Relaxed surfaces of TbNiGe (Pnma)

Miller indices refer to the conventional cell with roughly a = 6.9 Å, b = 4.2 Å, c = 7.3 Å. A slab's termination, or an adsorbate's site, needn't be the most stable one. Unless it was free, the lattice is the bulk crystal's, which may come from another functional.

A (101) slab with CO added as an adsorbate (CGe16Ni16OTb16), relaxed in RPBE with the first 24 atoms held:
50
Lattice="8.5696 0 0 0 10.2055 0 0 0 23.5451" pbc="T T F"
Tb 1.071 4.197 6.549
Tb 5.356 4.197 6.549
Tb 3.214 9.288 6.529
Tb 7.498 9.288 6.529
Ge 3.214 2.143 6.602
Ge 7.498 2.143 6.602
Ni 1.071 7.332 7.052
Ni 5.356 7.332 7.052
Ni 1.071 1.259 7.34
Ni 5.356 1.259 7.34
Ge 3.214 6.275 7.272
Ge 7.498 6.275 7.272
Ni 3.214 4.074 8.524
Ni 7.498 4.074 8.524
Ge 1.071 9.251 8.541
Ge 5.356 9.251 8.541
Ge 1.071 3.143 9.388
Ge 5.356 3.143 9.388
Ni 3.214 8.259 9.378
Ni 7.498 8.259 9.378
Tb 3.214 1.057 9.467
Tb 7.498 1.057 9.467
Tb 1.071 6.212 9.548
Tb 5.356 6.212 9.548
Tb 3.22 3.998 11.467
Tb 7.507 3.961 11.53
Tb 1.052 9.161 11.577
Tb 5.374 9.165 11.579
Ni 1.093 1.94 11.675
Ni 5.324 1.951 11.668
Ge 3.218 7.076 11.655
Ge 7.499 7.054 11.653
Ge 3.211 0.911 12.491
Ni 1.07 6.145 12.521
Ni 5.365 6.125 12.528
Ge 7.475 1.03 12.559
Ni 7.497 8.923 13.633
Ge 1.082 3.923 13.659
Ge 5.377 3.896 13.669
Ni 3.214 8.906 13.678
Ni 3.223 2.85 13.931
Ni 7.523 2.912 14.425
Ge 5.362 8.03 14.417
Ge 1.068 8.058 14.435
Tb 1.08 0.931 14.532
Tb 3.214 5.99 14.487
Tb 7.511 5.985 14.5
Tb 5.307 0.878 14.596
C 7.202 2.161 15.958
O 6.594 1.527 16.794

A (101) slab with CO added as an adsorbate (CGe16Ni16OTb16), relaxed in RPBE with the first 24 atoms held:
50
Lattice="8.5696 0 0 0 10.2055 0 0 0 23.5451" pbc="T T F"
Tb 1.071 4.197 6.549
Tb 5.356 4.197 6.549
Tb 3.214 9.288 6.529
Tb 7.498 9.288 6.529
Ge 3.214 2.143 6.602
Ge 7.498 2.143 6.602
Ni 1.071 7.332 7.052
Ni 5.356 7.332 7.052
Ni 1.071 1.259 7.34
Ni 5.356 1.259 7.34
Ge 3.214 6.275 7.272
Ge 7.498 6.275 7.272
Ni 3.214 4.074 8.524
Ni 7.498 4.074 8.524
Ge 1.071 9.251 8.541
Ge 5.356 9.251 8.541
Ge 1.071 3.143 9.388
Ge 5.356 3.143 9.388
Ni 3.214 8.259 9.378
Ni 7.498 8.259 9.378
Tb 3.214 1.057 9.467
Tb 7.498 1.057 9.467
Tb 1.071 6.212 9.548
Tb 5.356 6.212 9.548
Tb 7.498 4 11.438
Tb 3.214 3.969 11.514
Tb 1.095 9.161 11.58
Tb 5.332 9.161 11.58
Ni 1.035 1.951 11.661
Ni 5.393 1.951 11.661
Ge 3.214 7.05 11.681
Ge 7.498 7.076 11.66
Ge 7.498 0.908 12.496
Ni 1.082 6.149 12.545
Ni 5.345 6.149 12.545
Ge 3.214 1.022 12.551
Ge 1.056 3.917 13.603
Ge 5.371 3.917 13.603
Ni 3.214 8.939 13.675
Ni 7.498 8.919 13.689
Ni 7.498 2.849 13.933
Ni 3.214 2.912 14.336
Ge 1.08 8.055 14.436
Ge 5.347 8.055 14.436
Tb 1.064 0.934 14.535
Tb 5.363 0.934 14.535
Tb 7.498 5.994 14.488
Tb 3.214 5.959 14.609
C 3.214 3.484 15.977
O 3.214 4.354 16.816
